Relaxed structures: I41/amd Mo2N(001) on Pm-3m Sr3SnO(110)

6 cells of Mo2N(001) on 3 of Sr3SnO(110), with [100] along [1-11]; the film is strained by +4.4% and −1.6% in the plane and −0.9% along its normal. The learned potential PET-MAD placed the film on the substrate, for up to three pairs of terminations. DFT then relaxed up to 6 Å on each side of the interface, with the rest of the substrate held and the rest of the film rigid, and the same atoms of each slab alone.

The interface (72 Mo, 36 N, 12 O, 12 Sn and 36 Sr atoms), relaxed in r2SCAN+rVV10:
168
Lattice="5.1311 7.2564 0 -10.2621 7.2564 0 0 0 40.32" pbc="T T F"
Sr -2.568 2.227 7.056
Sr -7.699 9.483 7.056
Sr -2.568 9.483 7.056
Sr -5.133 7.122 8.397
Sr -0.002 7.122 8.397
Sr -5.133 14.379 8.397
O -7.7 7.488 8.474
O -2.569 7.488 8.474
O 2.562 7.488 8.474
Sn -0.001 3.518 8.593
Sn -5.132 10.774 8.593
Sn -0.001 10.774 8.593
Sr -2.565 5.327 10.073
Sr 2.566 5.327 10.073
Sr -2.565 12.583 10.073
Sr -7.697 8.934 10.47
Sr -2.566 8.934 10.47
Sr 2.565 8.934 10.47
O -2.568 3.62 12.124
Sr -5.132 3.669 12.128
Sr -0.001 3.669 12.128
Sn -5.132 7.2 12.109
Sn -0.001 7.2 12.109
O -7.699 10.877 12.124
Sr -5.132 10.926 12.128
O -2.568 10.877 12.124
Sn -5.132 14.456 12.109
Sr -2.566 1.814 13.924
Sr -7.697 5.442 13.924
Sr -2.566 5.442 13.924
Sr 2.566 5.442 13.924
Sr -7.697 9.07 13.924
Sr -2.566 9.07 13.924
Sn 0.069 3.487 15.623
Sr -5.127 7.192 15.641
Sr -0.022 0.058 15.739
Sn -5.126 3.627 15.683
O 2.562 7.233 15.736
O -2.597 7.261 15.73
Sr -0.009 7.354 15.678
O -7.686 7.224 15.79
Sn -5.131 10.841 15.781
Sr -2.249 5.13 17.377
Sr 2.343 5.275 17.416
Sr -2.539 12.423 17.385
Sr -2.669 8.99 17.696
Sr -7.5 9.19 17.751
Sr 2.233 9.075 17.898
Sn -0.193 7.035 19.107
O -2.109 3.589 19.162
O 2.554 3.818 19.283
O -2.626 11.203 19.396
Sr 0.084 3.121 20.074
Sr -5.032 11.084 20.184
Sr -6.999 6.106 20.72
Sr -1.234 9.658 20.749
Sr -2.902 5.13 20.757
Sr 2.205 5.853 20.831
Sn -5.016 14.313 21.307
Sn -4.271 8.118 21.387
N -0.326 2.76 23.127
N -1.117 8.904 23.247
N -4.701 11.146 23.202
N -3.603 5.263 23.318
N 2.177 6.391 23.321
N -7.18 7.513 23.309
Mo -1.485 1.074 23.378
Mo -5.877 9.405 23.407
Mo -3.537 12.876 23.43
Mo -4.9 3.624 23.454
Mo 0.806 4.408 23.47
Mo -5.405 6.416 23.521
Mo -2.436 7.159 23.453
Mo 0.453 7.529 23.527
Mo -8.91 8.638 23.483
Mo -2.975 9.914 23.526
Mo -6.348 12.481 23.529
Mo -2.048 3.908 23.608
Mo -0.76 5.809 25.213
Mo -4.18 8.204 25.226
Mo 1.77 9.389 25.197
Mo -7.622 10.615 25.199
Mo -1.632 11.804 25.193
Mo -5.042 14.256 25.201
Mo -1.277 8.692 25.346
Mo -4.692 11.138 25.344
Mo -0.379 2.63 25.361
Mo -3.849 5.068 25.406
Mo 2.147 6.269 25.384
Mo -7.239 7.494 25.395
N 3.487 8.174 25.406
N -5.92 9.391 25.443
N -0.029 10.452 25.448
N 0.94 4.568 25.482
N -2.572 6.842 25.469
N -3.329 13.027 25.462
Mo -2.092 3.887 27.227
Mo -5.519 6.319 27.228
Mo 0.482 7.541 27.233
Mo -8.921 8.764 27.226
Mo -2.95 9.969 27.223
Mo -6.375 12.372 27.222
N -0.819 5.703 27.304
N -4.235 8.123 27.306
N 1.744 9.326 27.294
N -7.653 10.552 27.291
N -1.676 11.748 27.288
N -5.093 14.175 27.296
Mo 0.861 4.458 27.544
Mo -2.557 6.862 27.547
Mo 3.388 8.026 27.496
Mo -6.013 9.248 27.508
Mo -0.003 10.491 27.534
Mo -3.418 12.913 27.52
Mo -0.436 2.619 29.115
Mo -3.856 5.038 29.115
Mo 2.13 6.247 29.115
Mo -7.277 7.457 29.115
Mo -1.291 8.666 29.115
Mo -4.712 11.085 29.115
N -1.998 4.039 29.308
N -5.419 6.458 29.308
N 0.567 7.667 29.308
N -8.839 8.876 29.308
N -2.853 10.086 29.308
N -6.274 12.505 29.308
Mo -0.773 5.765 29.369
Mo -4.194 8.184 29.369
Mo 1.792 9.393 29.369
Mo -7.615 10.603 29.369
Mo -1.628 11.812 29.369
Mo -5.049 14.231 29.369
N -0.277 2.847 31.174
Mo 0.918 4.536 31.227
N -3.697 5.266 31.174
N 2.289 6.475 31.174
Mo -2.503 6.954 31.227
N -7.118 7.685 31.174
Mo 3.484 8.164 31.227
N -1.132 8.894 31.174
Mo -5.923 9.373 31.227
Mo 0.063 10.583 31.227
N -4.553 11.313 31.174
Mo -3.358 13.001 31.227
Mo -2.117 3.869 31.394
Mo -5.538 6.287 31.394
Mo 0.449 7.497 31.394
Mo -8.958 8.706 31.394
Mo -2.972 9.916 31.394
Mo -6.393 12.334 31.394
Mo -0.772 5.778 33.035
Mo -4.193 8.197 33.035
Mo 1.793 9.406 33.035
Mo -7.614 10.616 33.035
Mo -1.627 11.825 33.035
Mo -5.048 14.244 33.035
Mo -0.482 2.538 33.14
Mo -3.902 4.957 33.14
Mo 2.084 6.167 33.14
Mo -7.323 7.376 33.14
Mo -1.337 8.585 33.14
Mo -4.758 11.004 33.14
N 0.836 4.424 33.405
N -2.585 6.843 33.405
N 3.401 8.052 33.405
N -6.006 9.262 33.405
N -0.019 10.471 33.405
N -3.44 12.89 33.405

The strained slab of I41/amd Mo2N(001) alone (72 Mo and 36 N atoms), relaxed in r2SCAN+rVV10:
108
Lattice="5.1311 7.2564 0 -10.2621 7.2564 0 0 0 24" pbc="T T F"
N -0.446 2.807 6.854
N -3.867 5.226 6.854
N 2.119 6.435 6.854
N -7.288 7.644 6.854
N -1.301 8.854 6.854
N -4.722 11.273 6.854
Mo 0.868 4.666 7.144
Mo -2.553 7.085 7.144
Mo 3.434 8.294 7.144
Mo -5.973 9.503 7.144
Mo 0.013 10.713 7.144
Mo -3.408 13.132 7.144
Mo -2.228 3.914 7.265
Mo -5.649 6.333 7.265
Mo 0.337 7.542 7.265
Mo -9.07 8.752 7.265
Mo -3.084 9.961 7.265
Mo -6.504 12.38 7.265
Mo -0.96 5.708 8.865
Mo -4.381 8.126 8.865
Mo 1.605 9.336 8.865
Mo -7.802 10.545 8.865
Mo -1.816 11.755 8.865
Mo -5.236 14.173 8.865
Mo -0.484 2.753 9.012
Mo -3.905 5.172 9.012
Mo 2.081 6.381 9.012
Mo -7.325 7.591 9.012
Mo -1.339 8.8 9.012
Mo -4.76 11.219 9.012
N 0.76 4.513 9.127
N -2.66 6.932 9.127
N 3.326 8.142 9.127
N -6.081 9.351 9.127
N -0.095 10.56 9.127
N -3.515 12.979 9.127
Mo -2.21 3.942 10.933
Mo -5.63 6.36 10.934
Mo 0.356 7.57 10.933
Mo -9.051 8.779 10.934
Mo -3.065 9.989 10.934
Mo -6.486 12.407 10.934
N -0.915 5.772 10.978
N -4.335 8.191 10.978
N 1.651 9.4 10.978
N -7.756 10.61 10.978
N -1.77 11.819 10.978
N -5.191 14.238 10.978
Mo 0.883 4.685 11.204
Mo -2.538 7.104 11.204
Mo 3.448 8.313 11.204
Mo -5.959 9.523 11.204
Mo 0.027 10.732 11.204
Mo -3.393 13.151 11.204
Mo -0.428 2.833 12.798
Mo -3.849 5.252 12.798
Mo 2.137 6.461 12.798
Mo -7.27 7.671 12.798
Mo -1.284 8.88 12.798
Mo -4.704 11.299 12.798
N -1.991 4.253 12.991
N -5.411 6.672 12.991
N 0.575 7.881 12.991
N -8.832 9.09 12.991
N -2.846 10.3 12.991
N -6.267 12.719 12.991
Mo -0.766 5.979 13.052
Mo -4.187 8.398 13.052
Mo 1.8 9.607 13.052
Mo -7.607 10.816 13.052
Mo -1.621 12.026 13.052
Mo -5.042 14.445 13.052
N -0.269 3.061 14.857
Mo 0.925 4.75 14.91
N -3.69 5.48 14.857
N 2.296 6.689 14.857
Mo -2.495 7.168 14.91
N -7.111 7.899 14.857
Mo 3.491 8.378 14.91
N -1.124 9.108 14.857
Mo -5.916 9.587 14.91
Mo 0.07 10.797 14.91
N -4.545 11.527 14.857
Mo -3.35 13.215 14.91
Mo -2.11 4.082 15.077
Mo -5.53 6.501 15.077
Mo 0.456 7.711 15.077
Mo -8.951 8.92 15.077
Mo -2.965 10.129 15.077
Mo -6.385 12.548 15.077
Mo -3.33 2.364 16.718
Mo -6.751 4.782 16.718
Mo -0.765 5.992 16.718
Mo -10.172 7.201 16.718
Mo -4.186 8.411 16.718
Mo -7.606 10.829 16.718
Mo -0.474 2.752 16.823
Mo -3.895 5.171 16.823
Mo 2.091 6.381 16.823
Mo -7.316 7.59 16.823
Mo -1.329 8.799 16.823
Mo -4.75 11.218 16.823
N 0.843 4.638 17.088
N -2.578 7.057 17.088
N 3.409 8.266 17.088
N -5.998 9.476 17.088
N -0.012 10.685 17.088
N -3.433 13.104 17.088
